Relaxed crystal structures

W7Se6S8 (P-62c), relaxed in r2SCAN+rVV10:
{"group": "P-62c", "cell": {"a": 8.528, "c": 13.35}, "sites": [["W", "2d", "2/3", "1/3", 0.25], ["W", "6h", 0.2341, 0.0475, 0.25], ["W", "6h", 0.3751, 0.4747, 0.25], ["S", "4f", "1/3", "2/3", 0.3663], ["S", "12i", 0.1883, 0.2372, 0.3662], ["Se", "12i", 0.4748, 0.0928, 0.376]]}

WBSe3 (P-3m1), relaxed in r2SCAN+rVV10:
{"group": "P-3m1", "cell": {"a": 3.284, "c": 20.2}, "sites": [["B", "2c", 0, 0, 0.0416], ["Se", "2d", "1/3", "2/3", 0.0868], ["Se", "2d", "2/3", "1/3", 0.2542], ["W", "2d", "1/3", "2/3", 0.3369], ["Se", "2d", "2/3", "1/3", 0.4196]]}

W4As2Se11 (P3), relaxed in r2SCAN+rVV10:
{"group": "P3", "cell": {"a": 6.569, "c": 11.339}, "sites": [["W", "1b", "1/3", "2/3", 0], ["W", "3d", 0.8332, 0.6673, -0.0004], ["Se", "1a", 0, 0, 0.1476], ["Se", "3d", 0.5009, 0.0003, 0.147], ["Se", "1a", 0, 0, 0.8514], ["Se", "3d", 0.5002, -0.0005, 0.8528], ["Se", "3d", 0.3705, -0.0004, 0.4746], ["As", "1b", "1/3", "2/3", 0.5849], ["As", "1c", "2/3", "1/3", 0.5841]]}

W2Si3As3Se4 (P-6), relaxed in r2SCAN+rVV10:
{"group": "P-6", "cell": {"a": 6.48, "c": 14.995}, "sites": [["W", "1c", "1/3", "2/3", 0], ["W", "3j", 0.8321, 0.6671, 0], ["Se", "2g", 0, 0, 0.1129], ["Se", "6l", 0.5019, 0.0001, 0.1124], ["As", "6l", 0.3324, 0.0001, 0.3511], ["Si", "2g", 0, 0, 0.4218], ["Si", "2h", "1/3", "2/3", 0.4213], ["Si", "2i", "2/3", "1/3", 0.4214]]}

W6B2Se6S9 (P31m), relaxed in r2SCAN+rVV10:
{"group": "P31m", "cell": {"a": 5.573, "c": 16.431}, "sites": [["B", "2b", "1/3", "2/3", 0], ["S", "3c", 0.3397, 0, 0.0007], ["S", "3c", 0.6671, 0, 0.2017], ["W", "1a", 0, 0, 0.2951], ["W", "2b", "1/3", "2/3", 0.2951], ["Se", "3c", 0.6666, 0, 0.3989], ["Se", "1a", 0, 0, 0.5978], ["Se", "2b", "1/3", "2/3", 0.598], ["W", "3c", 0.6672, 0, 0.7017], ["S", "1a", 0, 0, 0.7954], ["S", "2b", "1/3", "2/3", 0.795]]}

W4B4Se11S (P-3m1), relaxed in r2SCAN+rVV10:
{"group": "P-3m1", "cell": {"a": 6.531, "c": 20.485}, "sites": [["B", "2c", 0, 0, 0.0411], ["B", "6i", 0.5038, 0.4962, 0.041], ["S", "2d", "2/3", "1/3", 0.0786], ["Se", "6i", 0.1658, 0.8342, 0.0862], ["Se", "2d", "1/3", "2/3", 0.254], ["Se", "6i", 0.8331, 0.1669, 0.2539], ["W", "2c", 0, 0, 0.3356], ["W", "6i", 0.5, 0.5, 0.3358], ["Se", "2d", "1/3", "2/3", 0.4177], ["Se", "6i", 0.8334, 0.1666, 0.4176]]}

W3MoB4Se11S (P-3m1), relaxed in r2SCAN+rVV10:
{"group": "P-3m1", "cell": {"a": 6.533, "c": 20.459}, "sites": [["B", "2c", 0, 0, 0.0412], ["B", "6i", 0.5038, 0.4962, 0.0411], ["S", "2d", "2/3", "1/3", 0.0787], ["Se", "6i", 0.1658, 0.8342, 0.0863], ["Se", "2d", "1/3", "2/3", 0.2543], ["Se", "6i", 0.8331, 0.1669, 0.254], ["Mo", "2c", 0, 0, 0.3358], ["W", "6i", 0.5006, 0.4994, 0.336], ["Se", "2d", "1/3", "2/3", 0.4177], ["Se", "6i", 0.8334, 0.1666, 0.4178]]}

W4B4Se11S (P-3m1), relaxed in r2SCAN+rVV10:
{"group": "P-3m1", "cell": {"a": 6.529, "c": 20.175}, "sites": [["B", "2c", 0, 0, 0.0418], ["B", "6i", 0.5038, 0.4962, 0.0417], ["S", "2d", "2/3", "1/3", 0.0798], ["Se", "6i", 0.1658, 0.8342, 0.0875], ["Se", "2d", "1/3", "2/3", 0.2531], ["Se", "6i", 0.8331, 0.1669, 0.253], ["W", "2d", "2/3", "1/3", 0.3363], ["W", "6i", 0.1666, 0.8334, 0.3362], ["Se", "2d", "1/3", "2/3", 0.4194], ["Se", "6i", 0.8334, 0.1666, 0.4194]]}
